Relaxed structures: Ia-3 La2O3(110) on P-43m Cu3TaSe4(110)

1 cell of La2O3(110) on 2 of Cu3TaSe4(110), with [1-11] along [1-11]; the film is strained by −0.9% and −0.9% in the plane and +0.9% along its normal. The learned potential PET-MAD placed the film on the substrate, for up to three pairs of terminations. DFT then relaxed up to 6 Å on each side of the interface, with the rest of the substrate held and the rest of the film rigid, and the same atoms of each slab alone.

The interface (30 Cu, 40 La, 60 O, 40 Se and 10 Ta atoms), relaxed in r2SCAN+rVV10:
180
Lattice="5.6194 7.947 0 -5.6194 7.947 0 0 0 53.76" pbc="T T F"
Se -1.333 4.203 6.944
Se -1.333 12.15 6.944
Cu -2.563 6.09 7.44
Cu 3.056 6.09 7.44
Se 1.407 2.013 8.893
Se 1.407 9.96 8.893
Ta -2.805 11.912 8.909
Ta 2.814 11.912 8.909
Cu 0.009 3.996 8.961
Cu 0.009 11.943 8.961
Se -4.231 6.023 9.056
Se 1.389 6.023 9.056
Se -1.415 3.929 10.924
Se -1.399 7.948 10.933
Se 4.221 7.948 10.933
Cu -2.872 9.909 10.913
Cu 2.747 9.909 10.913
Se -1.415 11.876 10.924
Cu -2.763 5.931 10.982
Cu 2.856 5.931 10.982
Cu 0 0 12.928
Se 1.397 1.998 12.928
Se 1.397 5.949 12.928
Ta -2.81 7.947 12.928
Cu 0 7.947 12.928
Ta 2.81 7.947 12.928
Se 1.397 9.945 12.928
Se 1.397 13.896 12.928
Se -1.397 3.973 14.904
Cu -2.81 5.96 14.915
Cu 2.81 5.96 14.915
Se -1.397 7.947 14.926
Se 4.222 7.947 14.926
Cu -2.81 9.934 14.915
Cu 2.81 9.934 14.915
Se -1.397 11.92 14.904
Se 1.397 1.976 16.902
Ta -2.81 3.973 16.902
Cu 0 3.973 16.902
Ta 2.81 3.974 16.902
Se -4.222 5.971 16.902
Se 1.397 5.971 16.902
Se 1.397 9.923 16.902
Cu 0 11.92 16.902
Se -1.397 3.973 18.899
Cu -2.81 5.96 18.888
Cu 2.81 5.96 18.888
Se -1.397 7.947 18.878
Se 4.222 7.947 18.878
Cu -2.81 9.934 18.888
Cu 2.81 9.934 18.888
Se -1.397 11.92 18.899
Cu 0 0 20.875
Se 1.397 1.998 20.875
Se 1.397 5.949 20.875
Ta -2.81 7.947 20.875
Cu 0 7.947 20.875
Ta 2.81 7.947 20.875
Se 1.397 9.945 20.875
Se 1.397 13.896 20.875
Se -1.419 3.966 22.802
Cu 2.852 5.958 22.826
Cu -2.804 9.917 22.842
Se -1.367 11.913 22.777
Cu -2.805 5.957 22.87
Se -1.39 7.942 22.869
Se 4.229 7.955 22.87
Cu 2.778 9.921 22.881
Cu 0.035 3.984 24.75
Ta 2.8 3.966 24.747
Se 1.422 6.02 24.812
Se -4.215 9.931 24.817
Cu 0.042 11.941 24.785
Ta -2.755 3.96 24.851
Se -4.127 6.003 24.943
Se 1.431 9.95 24.922
Cu 2.852 5.901 26.67
Se -1.46 11.87 26.693
Se -1.304 3.87 26.772
Cu -2.724 5.764 26.905
O 2.779 6.505 28.43
La 0.982 12.062 28.549
O -3.404 6.302 28.597
La -4.351 8.486 28.614
La 1.355 8.475 28.601
O -3.716 10.571 28.725
La 0.987 4.747 28.911
O -0.256 10.097 28.88
O -0.129 6.807 29.026
O 2.522 10.591 28.997
O 5.272 8.378 30.218
La -1.883 10.614 30.362
O -0.214 12.601 30.407
O -0.664 4.329 30.55
La -1.804 6.443 30.546
La 3.81 6.484 30.606
O -3.047 8.511 30.592
O 2.244 8.274 30.837
O 2.325 4.626 30.877
La 3.812 10.216 30.873
La -4.615 8.21 32.402
O -0.294 6.662 32.488
O -0.75 10.328 32.494
La 0.669 4.492 32.649
O -3.287 6.156 32.556
O 2.341 10.728 32.728
La 0.654 12.405 32.651
O -0.234 2.273 32.808
La 0.965 8.656 32.843
O -0.684 14.522 32.775
O 2.349 4.415 34.355
La -1.851 6.663 34.422
O -3.422 8.598 34.445
O 2.636 8.3 34.573
O -0.676 4.61 34.74
La -1.831 10.425 34.657
La 3.788 10.428 34.657
La 3.805 6.24 34.893
O -0.242 12.255 34.871
O -0.392 8.495 34.958
La 0.982 4.254 36.444
O -2.956 6.352 36.542
O 2.23 10.63 36.526
O -0.391 2.188 36.599
La -4.319 8.447 36.682
La 1.285 8.444 36.678
O 2.231 6.25 36.834
O -2.96 10.524 36.822
O -0.386 14.698 36.759
La 0.974 12.628 36.917
O -0.392 8.38 38.402
La -1.823 2.696 38.464
O -0.238 4.62 38.49
O -0.677 12.27 38.621
La 3.788 6.448 38.703
La -1.833 6.453 38.704
O 2.642 8.579 38.786
O -3.426 8.286 38.913
La -1.84 10.208 38.94
O 2.349 12.473 39.002
La 0.983 8.223 40.487
O -0.705 2.387 40.585
O 2.344 6.153 40.646
O -0.272 14.603 40.569
La 0.652 4.46 40.724
La 0.673 12.407 40.726
O -3.275 10.722 40.804
O -0.7 6.553 40.865
O -0.275 10.22 40.879
La -4.644 8.652 40.961
O 2.36 12.38 42.425
La 3.77 6.666 42.504
O 2.204 8.595 42.507
O -2.986 8.297 42.675
La -1.853 10.436 42.722
La 3.794 10.415 42.726
O -0.696 12.559 42.795
La -1.821 6.237 42.936
O -0.377 0.551 43.03
O -0.244 4.31 42.965
La 0.937 12.212 44.51
O 2.603 6.347 44.599
O -0.404 10.16 44.627
O -3.373 10.642 44.639
La 1.236 8.429 44.73
La -4.345 8.465 44.828
O -0.456 6.714 44.921
O 2.638 10.482 44.87
O -3.361 6.248 44.951
La 0.895 4.612 45.126
O 5.084 8.514 46.308
O -0.325 12.653 46.384
La -1.84 10.721 46.463
O -0.986 4.307 46.649
La 3.711 6.43 46.638
La -1.892 6.459 46.657
O -2.673 8.553 46.721
O 2.4 4.551 46.916
O 2.184 8.336 46.854
La 3.66 10.126 46.876

The strained slab of Ia-3 La2O3(110) alone (40 La and 60 O atoms), relaxed in r2SCAN+rVV10:
100
Lattice="5.6194 7.947 0 -5.6194 7.947 0 0 0 32" pbc="T T F"
O 2.688 6.43 6.828
La 1.019 12.127 6.779
O -0.251 10.184 6.945
O -3.645 10.576 6.878
La -4.311 8.44 7.014
La 1.365 8.443 6.98
O -3.575 6.258 7.09
La 1.072 4.776 7.194
O 2.591 10.637 7.163
O -0.174 6.817 7.287
O 5.263 8.407 8.555
La -1.819 10.62 8.58
O -0.204 12.549 8.673
O -0.626 4.325 8.84
La -1.828 6.399 8.831
La 3.825 6.466 8.878
O -3.016 8.546 8.917
O 2.244 8.309 9.141
O 2.359 4.579 9.165
La 3.814 10.248 9.156
La -4.614 8.212 10.72
O -0.276 6.656 10.783
O -0.732 10.321 10.762
La 0.685 4.487 10.936
O -3.283 6.156 10.865
La 0.656 12.403 10.933
O 2.354 10.737 11.015
O -0.239 2.275 11.097
O -0.672 14.513 11.074
La 0.971 8.655 11.158
O 2.364 4.414 12.647
La -1.836 6.663 12.714
O -3.408 8.597 12.737
O 2.651 8.3 12.865
La -1.817 10.424 12.949
La 3.802 10.428 12.949
O -0.662 4.609 13.032
La 3.82 6.24 13.185
O -0.228 12.254 13.164
O -0.378 8.495 13.25
La 0.996 4.253 14.735
O -2.942 6.351 14.834
O 2.244 10.63 14.818
O -0.377 2.187 14.891
La -4.305 8.446 14.974
La 1.299 8.444 14.97
O 2.245 6.249 15.126
O -2.946 10.523 15.114
O -0.372 14.698 15.05
La 0.988 12.628 15.209
O -0.378 8.379 16.694
La -1.808 2.695 16.756
O -0.224 4.62 16.782
O -0.663 12.269 16.913
La 3.802 6.447 16.995
La -1.819 6.452 16.996
O 2.656 8.578 17.078
O -3.412 8.286 17.205
La -1.826 10.208 17.232
O 2.363 12.472 17.294
La 0.997 8.223 18.779
O -0.691 2.386 18.877
O 2.358 6.153 18.938
O -0.258 14.602 18.861
La 0.666 4.459 19.015
La 0.687 12.406 19.018
O -3.261 10.722 19.096
O -0.686 6.552 19.157
O -0.261 10.22 19.171
La -4.63 8.652 19.253
O 2.374 12.38 20.717
La 3.784 6.666 20.796
O 2.218 8.595 20.799
O -2.972 8.296 20.967
La -1.839 10.436 21.014
La 3.808 10.415 21.017
O -0.681 12.559 21.087
La -1.807 6.237 21.228
O -0.363 0.551 21.322
O -0.23 4.309 21.257
La 0.951 12.211 22.802
O 2.617 6.346 22.892
O -0.39 10.159 22.919
O -3.359 10.641 22.931
La 1.25 8.428 23.022
La -4.33 8.465 23.12
O -3.346 6.247 23.243
O -0.442 6.713 23.212
O 2.652 10.481 23.162
La 0.909 4.612 23.417
O 5.098 8.513 24.6
O -0.311 12.652 24.676
La -1.826 10.72 24.755
O -0.972 4.306 24.941
La 3.725 6.43 24.93
La -1.878 6.458 24.948
O -2.659 8.553 25.014
O 2.198 8.335 25.146
O 2.414 4.551 25.208
La 3.674 10.125 25.168

The interface (30 Cu, 40 La, 60 O, 40 Se and 10 Ta atoms), relaxed in r2SCAN+rVV10:
180
Lattice="5.6194 7.947 0 -5.6194 7.947 0 0 0 53.76" pbc="T T F"
Se -1.333 4.203 7.091
Se -1.333 12.15 7.091
Cu -2.563 6.09 7.587
Cu 3.056 6.09 7.587
Se 1.407 2.013 9.04
Se 1.407 9.96 9.04
Cu 0.009 3.996 9.108
Ta -2.805 11.912 9.056
Cu 0.009 11.943 9.108
Ta 2.814 11.912 9.056
Se -4.231 6.023 9.203
Se 1.389 6.023 9.203
Se -1.415 3.929 11.072
Cu -2.763 5.931 11.129
Cu 2.856 5.931 11.129
Se -1.399 7.948 11.08
Se 4.221 7.948 11.08
Cu -2.872 9.909 11.06
Cu 2.747 9.909 11.06
Se -1.415 11.876 11.072
Cu 0 0 13.075
Se 1.397 1.998 13.075
Se 1.397 5.949 13.075
Ta -2.81 7.947 13.075
Cu 0 7.947 13.075
Ta 2.81 7.947 13.075
Se 1.397 9.945 13.075
Se 1.397 13.896 13.075
Se -1.397 3.973 15.051
Cu -2.81 5.96 15.062
Cu 2.81 5.96 15.062
Se -1.397 7.947 15.073
Se 4.222 7.947 15.073
Cu -2.81 9.934 15.062
Cu 2.81 9.934 15.062
Se -1.397 11.92 15.051
Se 1.397 1.976 17.049
Ta -2.81 3.973 17.049
Cu 0 3.973 17.049
Ta 2.81 3.974 17.049
Se -4.222 5.971 17.049
Se 1.397 5.971 17.049
Se 1.397 9.923 17.049
Cu 0 11.92 17.049
Se -1.397 3.973 19.047
Cu -2.81 5.96 19.036
Cu 2.81 5.96 19.036
Se -1.397 7.947 19.025
Se 4.222 7.947 19.025
Cu -2.81 9.934 19.036
Cu 2.81 9.934 19.036
Se -1.397 11.92 19.047
Cu 0 0 21.023
Se 1.397 1.998 21.023
Se 1.397 5.949 21.023
Ta -2.81 7.947 21.023
Cu 0 7.947 21.023
Ta 2.81 7.947 21.023
Se 1.397 9.945 21.023
Se 1.397 13.896 21.023
Se -1.391 4.074 22.915
Se -1.406 11.886 22.928
Cu -2.863 6.01 23.025
Se -1.409 7.958 23.032
Se 4.244 7.953 23.004
Cu -2.856 9.909 22.983
Cu 2.881 9.966 22.967
Cu 2.842 5.965 23.052
Se 1.209 2.037 24.883
Ta -2.793 4.018 24.912
Cu 0.068 4.193 24.885
Cu 0.04 11.733 24.91
Ta -2.793 11.79 24.947
Se 1.587 9.891 25.01
Se 1.288 13.907 25.011
Se 1.738 6.015 25.259
Se -1.396 11.06 26.738
Se -1.388 4.164 26.842
Cu -2.945 5.878 26.91
Cu 3.466 5.311 27.211
O -0.556 13.859 28.258
La -4.823 7.827 28.433
O -0.554 1.72 28.457
La 1.083 3.42 28.452
La 1.037 7.707 28.545
O 2.082 5.559 28.722
O -3.181 6.117 28.768
O 0.367 9.791 28.799
La 0.924 11.989 28.766
O -3.317 9.618 29.084
La 3.815 5.989 30.323
O -0.475 7.474 30.26
O -0.11 3.88 30.397
O 2.423 8.001 30.375
La -1.442 9.683 30.458
La 4.081 9.773 30.508
O 2.433 11.531 30.575
O -0.535 11.93 30.621
O -0.149 15.627 30.634
La -1.826 5.567 30.711
La 1.022 7.52 32.303
O -3.139 9.811 32.264
O 2.587 5.616 32.354
O -3.466 5.915 32.449
La 1.008 3.766 32.548
La 1.013 11.733 32.538
O -0.123 9.584 32.597
O -0.587 1.954 32.75
La -4.613 7.992 32.743
O -0.445 5.733 32.811
La -1.794 9.955 34.317
O 2.137 7.845 34.415
O 2.57 11.523 34.4
O -0.433 12.025 34.477
La -2.104 5.771 34.556
La 3.494 5.772 34.554
O 5.187 7.456 34.635
O 2.142 3.679 34.695
O -3.052 7.958 34.71
La 3.817 9.526 34.792
O -0.428 5.817 36.275
La 0.992 11.515 36.343
O -0.58 9.581 36.365
O -0.141 1.931 36.494
La -4.609 7.75 36.577
La 1.011 7.753 36.577
O -3.454 5.622 36.66
La 1.028 3.991 36.814
O 2.6 5.923 36.792
O 2.45 9.683 36.879
La -1.795 5.978 38.364
O 5.072 7.548 38.446
O -3.168 8.044 38.52
O -0.114 11.827 38.462
La -1.477 9.731 38.603
La 4.127 9.734 38.599
O 2.456 3.48 38.679
O -0.118 7.655 38.742
O -0.546 3.981 38.754
La 3.816 5.55 38.837
O 2.45 9.799 40.322
O -3.016 5.611 40.41
La -4.6 7.536 40.384
O 2.166 5.909 40.542
La 1.011 3.784 40.623
La 1.009 11.726 40.624
O -0.135 1.653 40.706
O -0.584 9.892 40.833
La 1.002 7.97 40.86
O -0.429 13.653 40.922
La 3.801 9.95 42.403
O -0.436 4.09 42.538
O -3.457 7.869 42.482
O -3.029 11.522 42.469
La -2.121 5.763 42.621
La 3.523 5.788 42.624
O -0.448 7.46 42.69
O 2.554 7.957 42.788
La -1.785 9.522 42.83
O 2.106 11.626 42.796
O -0.548 1.668 44.396
La 1.021 3.612 44.4
O -0.433 13.826 44.379
O -0.193 9.843 44.635
O 2.218 5.62 44.719
La 0.997 7.69 44.722
La -4.585 7.771 44.662
O -2.998 5.906 44.872
O -3.144 9.712 45.022
La 1.011 11.916 44.958
O 2.621 8.115 46.269
O -0.197 3.998 46.367
La 3.909 6.081 46.36
O -0.755 7.56 46.487
La 4.168 9.746 46.536
La -1.49 9.749 46.559
O 2.548 11.489 46.602
O -0.829 11.875 46.68
O -0.096 15.682 46.706
La -1.781 5.49 46.781

The strained slab of Ia-3 La2O3(110) alone (40 La and 60 O atoms), relaxed in r2SCAN+rVV10:
100
Lattice="5.6194 7.947 0 -5.6194 7.947 0 0 0 32" pbc="T T F"
O -0.37 13.79 6.742
O -0.581 1.671 6.796
La 0.906 3.456 6.818
La -4.684 7.721 7.025
La 0.949 7.729 7.045
O 0.171 9.835 6.984
O 1.869 5.571 7.087
La 0.992 12.007 7.209
O -3.128 5.979 7.3
O -3.323 9.789 7.386
La 3.748 5.919 8.56
O -0.53 7.53 8.746
O -0.139 3.815 8.806
O 2.392 7.998 8.777
La -1.483 9.742 8.862
La 4.092 9.717 8.936
O -0.536 11.928 9.039
O 2.437 11.444 9.058
O -0.166 15.589 9.073
La -1.842 5.536 9.177
O 2.602 5.593 10.733
La 1.02 7.508 10.742
O -3.157 9.778 10.663
O -3.471 5.899 10.897
La 1.019 3.751 10.963
O -0.141 9.58 11.021
La 0.988 11.722 10.969
O -0.588 1.931 11.178
La -4.634 7.96 11.193
O -0.42 5.71 11.268
La -1.803 9.935 12.743
O 2.128 7.825 12.841
O 2.56 11.503 12.826
O -0.442 12.005 12.903
La -2.114 5.751 12.982
La 3.485 5.752 12.98
O 2.133 3.659 13.121
O 5.177 7.436 13.06
O -3.062 7.938 13.136
La 3.808 9.506 13.218
O -0.437 5.797 14.701
O -0.589 9.561 14.791
La 0.982 11.495 14.769
O -0.15 1.911 14.92
La -4.618 7.73 15.004
La 1.001 7.733 15.003
O -3.463 5.601 15.086
La 1.019 3.971 15.24
O 2.591 5.903 15.218
O 2.441 9.663 15.305
La -1.805 5.958 16.79
O 5.063 7.528 16.872
O -3.177 8.024 16.945
O -0.124 11.807 16.888
La -1.486 9.711 17.029
La 4.117 9.714 17.025
O 2.447 3.46 17.105
O -0.556 3.961 17.18
O -0.127 7.635 17.168
La 3.807 5.53 17.263
O 2.441 9.779 18.748
O -3.025 5.591 18.836
La -4.609 7.516 18.81
La 1.001 3.764 19.049
O 2.156 5.888 18.968
O -0.145 1.633 19.132
La 0.999 11.706 19.05
La 0.993 7.95 19.286
O -0.593 9.872 19.259
O -0.438 13.633 19.349
La 3.792 9.93 20.829
O -3.466 7.849 20.908
O -3.039 11.502 20.895
O -0.446 4.07 20.965
La -2.13 5.743 21.047
La 3.514 5.768 21.05
O -0.458 7.44 21.116
O 2.544 7.937 21.214
O 2.096 11.606 21.222
La -1.795 9.502 21.256
O -0.557 1.648 22.822
La 1.012 3.592 22.826
O -0.442 13.806 22.805
O 2.208 5.6 23.145
La 0.988 7.67 23.148
La -4.594 7.751 23.088
O -0.203 9.823 23.061
O -3.007 5.886 23.298
O -3.153 9.692 23.448
La 1.001 11.896 23.384
O 2.612 8.095 24.695
O -0.207 3.978 24.793
La 3.899 6.061 24.786
O -0.764 7.54 24.913
La -1.5 9.728 24.985
La 4.159 9.726 24.962
O 2.538 11.469 25.028
O -0.838 11.855 25.106
O -0.105 15.662 25.132
La -1.791 5.47 25.207
